Relaxed structures: CuHg2GaTe4

In CuHg2GaTe4, one Cu atom in 4 was replaced by Ni, Ag or Pb. All runs used one cell of 32 atoms, in which the atoms and the lattice relaxed.

CuHg2GaTe4 (I-42m), relaxed in r2SCAN+rVV10 (our DFT code):
{"group": "I-42m", "cell": {"a": 6.221, "c": 12.66}, "sites": [["Cu", "2a", 0, 0, 0], ["Ga", "2b", 0, 0, 0.5], ["Hg", "4d", 0, 0.5, 0.25], ["Te", "8i", 0.2452, 0.2452, 0.8883]]}

CuHg2GaTe4 (I-42m), relaxed in WC (SIESTA):
{"group": "I-42m", "cell": {"a": 6.274, "c": 12.641}, "sites": [["Cu", "2a", 0, 0, 0], ["Ga", "2b", 0, 0, 0.5], ["Hg", "4d", 0, 0.5, 0.25], ["Te", "8i", 0.2444, 0.2444, 0.887]]}

Ni substituting for Cu in CuHg2GaTe4 (I-42m), 1 in 4, spin-polarized, relaxed in r2SCAN (our DFT code):
{"group": "I-4m2", "cell": {"a": 8.883, "c": 25.28}, "sites": [["Cu", "2b", 0, 0, 0.5], ["Cu", "2c", 0, 0.5, 0.25], ["Cu", "2d", 0, 0.5, 0.75], ["Ga", "4e", 0, 0, 0.2508], ["Ga", "4f", 0, 0.5, 0.0004], ["Hg", "16j", 0.2483, 0.249, 0.8756], ["Ni", "2a", 0, 0, 0], ["Te", "8i", 0, 0.2432, 0.9461], ["Te", "8i", 0, 0.2454, 0.444], ["Te", "8i", 0, 0.2536, 0.1943], ["Te", "8i", 0, 0.2557, 0.6935]]}

Ni substituting for Cu in CuHg2GaTe4 (I-42m), 1 in 4, spin-polarized, relaxed in PBEsol (our DFT code) (doubtful):
{"group": "I-4m2", "cell": {"a": 8.715, "c": 25.477}, "sites": [["Cu", "2b", 0, 0, 0.5], ["Cu", "2c", 0, 0.5, 0.25], ["Cu", "2d", 0, 0.5, 0.75], ["Ga", "4e", 0, 0, 0.2501], ["Ga", "4f", 0, 0.5, 0.5008], ["Hg", "16j", 0.2473, 0.25, 0.8755], ["Ni", "2a", 0, 0, 0], ["Te", "8i", 0, 0.2335, 0.9455], ["Te", "8i", 0, 0.2435, 0.444], ["Te", "8i", 0, 0.257, 0.1939], ["Te", "8i", 0, 0.2572, 0.6938]]}

Ni substituting for Cu in CuHg2GaTe4 (I-42m), 1 in 4, spin-polarized, relaxed in r2SCAN+rVV10 (our DFT code):
{"group": "I-4m2", "cell": {"a": 8.828, "c": 25.113}, "sites": [["Cu", "2b", 0, 0, 0.5], ["Cu", "2c", 0, 0.5, 0.25], ["Cu", "2d", 0, 0.5, 0.75], ["Ga", "4e", 0, 0, 0.2509], ["Ga", "4f", 0, 0.5, 0.0004], ["Hg", "16j", 0.2481, 0.2489, 0.8756], ["Ni", "2a", 0, 0, 0], ["Te", "8i", 0, 0.2426, 0.9461], ["Te", "8i", 0, 0.245, 0.4439], ["Te", "8i", 0, 0.2539, 0.1943], ["Te", "8i", 0, 0.2562, 0.6934]]}

Ni substituting for Cu in CuHg2GaTe4 (I-42m), 1 in 4, spin-polarized, relaxed in WC (SIESTA):
{"group": "I-4m2", "cell": {"a": 8.831, "c": 25.361}, "sites": [["Cu", "2b", 0, 0, 0.5], ["Cu", "2c", 0, 0.5, 0.25], ["Cu", "2d", 0, 0.5, 0.75], ["Ga", "4e", 0, 0, 0.2505], ["Ga", "4f", 0, 0.5, 0.5008], ["Hg", "16j", 0.2482, 0.2495, 0.8755], ["Ni", "2a", 0, 0, 0], ["Te", "8i", 0, 0.2351, 0.9453], ["Te", "8i", 0, 0.2446, 0.4436], ["Te", "8i", 0, 0.2555, 0.1935], ["Te", "8i", 0, 0.2568, 0.693]]}

Ag substituting for Cu in CuHg2GaTe4 (I-42m), 1 in 4, relaxed in r2SCAN (our DFT code):
{"group": "I-4m2", "cell": {"a": 8.923, "c": 25.451}, "sites": [["Ag", "2a", 0, 0, 0], ["Cu", "2b", 0, 0, 0.5], ["Cu", "2c", 0, 0.5, 0.25], ["Cu", "2d", 0, 0.5, 0.75], ["Ga", "4e", 0, 0, 0.248], ["Ga", "4f", 0, 0.5, 0.5012], ["Hg", "16j", 0.2441, 0.2474, 0.3739], ["Te", "8i", 0, 0.2462, 0.4449], ["Te", "8i", 0, 0.2517, 0.6958], ["Te", "8i", 0, 0.2559, 0.1936], ["Te", "8i", 0, 0.2579, 0.9397]]}

Ag substituting for Cu in CuHg2GaTe4 (I-42m), 1 in 4, relaxed in PBEsol (our DFT code):
{"group": "I-4m2", "cell": {"a": 8.843, "c": 25.251}, "sites": [["Ag", "2a", 0, 0, 0], ["Cu", "2b", 0, 0, 0.5], ["Cu", "2c", 0, 0.5, 0.25], ["Cu", "2d", 0, 0.5, 0.75], ["Ga", "4e", 0, 0, 0.248], ["Ga", "4f", 0, 0.5, 0.5009], ["Hg", "16j", 0.2445, 0.2474, 0.3739], ["Te", "8i", 0, 0.244, 0.4447], ["Te", "8i", 0, 0.2538, 0.6956], ["Te", "8i", 0, 0.2555, 0.9398], ["Te", "8i", 0, 0.258, 0.1934]]}

Ag substituting for Cu in CuHg2GaTe4 (I-42m), 1 in 4, relaxed in r2SCAN+rVV10 (our DFT code):
{"group": "I-4m2", "cell": {"a": 8.864, "c": 25.296}, "sites": [["Ag", "2a", 0, 0, 0], ["Cu", "2b", 0, 0, 0.5], ["Cu", "2c", 0, 0.5, 0.25], ["Cu", "2d", 0, 0.5, 0.75], ["Ga", "4e", 0, 0, 0.2479], ["Ga", "4f", 0, 0.5, 0.5012], ["Hg", "16j", 0.2438, 0.2473, 0.3739], ["Te", "8i", 0, 0.2459, 0.4449], ["Te", "8i", 0, 0.252, 0.6958], ["Te", "8i", 0, 0.2564, 0.1935], ["Te", "8i", 0, 0.2574, 0.9396]]}

Ag substituting for Cu in CuHg2GaTe4 (I-42m), 1 in 4, relaxed in WC (SIESTA):
{"group": "I-4m2", "cell": {"a": 8.93, "c": 25.276}, "sites": [["Ag", "2a", 0, 0, 0], ["Cu", "2b", 0, 0, 0.5], ["Cu", "2c", 0, 0.5, 0.25], ["Cu", "2d", 0, 0.5, 0.75], ["Ga", "4e", 0, 0, 0.2483], ["Ga", "4f", 0, 0.5, 0.5006], ["Hg", "16j", 0.2453, 0.2478, 0.3739], ["Te", "8i", 0, 0.2447, 0.444], ["Te", "8i", 0, 0.2532, 0.695], ["Te", "8i", 0, 0.2557, 0.9396], ["Te", "8i", 0, 0.257, 0.1931]]}

Pb substituting for Cu in CuHg2GaTe4 (I-42m), 1 in 4, relaxed in r2SCAN (our DFT code):
{"group": "I-4m2", "cell": {"a": 9.045, "c": 25.659}, "sites": [["Cu", "2b", 0, 0, 0.5], ["Cu", "2c", 0, 0.5, 0.25], ["Cu", "2d", 0, 0.5, 0.75], ["Ga", "4e", 0, 0, 0.2464], ["Ga", "4f", 0, 0.5, 0.5003], ["Hg", "16j", 0.2309, 0.2462, 0.3709], ["Pb", "2a", 0, 0, 0], ["Te", "8i", 0, 0.2432, 0.4456], ["Te", "8i", 0, 0.2494, 0.6979], ["Te", "8i", 0, 0.2574, 0.194], ["Te", "8i", 0, 0.2803, 0.9314]]}

Pb substituting for Cu in CuHg2GaTe4 (I-42m), 1 in 4, relaxed in PBEsol (our DFT code):
{"group": "I-4m2", "cell": {"a": 8.968, "c": 25.402}, "sites": [["Cu", "2b", 0, 0, 0.5], ["Cu", "2c", 0, 0.5, 0.25], ["Cu", "2d", 0, 0.5, 0.75], ["Ga", "4e", 0, 0, 0.2464], ["Ga", "4f", 0, 0.5, 0.0009], ["Hg", "16j", 0.2324, 0.246, 0.3709], ["Pb", "2a", 0, 0, 0], ["Te", "8i", 0, 0.24, 0.445], ["Te", "8i", 0, 0.2517, 0.6979], ["Te", "8i", 0, 0.2597, 0.1938], ["Te", "8i", 0, 0.2803, 0.9311]]}

Pb substituting for Cu in CuHg2GaTe4 (I-42m), 1 in 4, relaxed in r2SCAN+rVV10 (our DFT code):
{"group": "I-4m2", "cell": {"a": 8.986, "c": 25.485}, "sites": [["Cu", "2b", 0, 0, 0.5], ["Cu", "2c", 0, 0.5, 0.25], ["Cu", "2d", 0, 0.5, 0.75], ["Ga", "4e", 0, 0, 0.2461], ["Ga", "4f", 0, 0.5, 0.5004], ["Hg", "16j", 0.2301, 0.2459, 0.3709], ["Pb", "2a", 0, 0, 0], ["Te", "8i", 0, 0.2427, 0.4457], ["Te", "8i", 0, 0.2495, 0.6981], ["Te", "8i", 0, 0.2581, 0.1938], ["Te", "8i", 0, 0.2801, 0.9309]]}

Pb substituting for Cu in CuHg2GaTe4 (I-42m), 1 in 4, relaxed in WC (SIESTA):
{"group": "I-4m2", "cell": {"a": 9.058, "c": 25.384}, "sites": [["Cu", "2b", 0, 0, 0.5], ["Cu", "2c", 0, 0.5, 0.25], ["Cu", "2d", 0, 0.5, 0.75], ["Ga", "4e", 0, 0, 0.2468], ["Ga", "4f", 0, 0.5, 0.0032], ["Hg", "16j", 0.2357, 0.2462, 0.3709], ["Pb", "2a", 0, 0, 0], ["Te", "8i", 0, 0.2374, 0.4433], ["Te", "8i", 0, 0.2517, 0.6972], ["Te", "8i", 0, 0.2588, 0.1933], ["Te", "8i", 0, 0.2804, 0.9316]]}
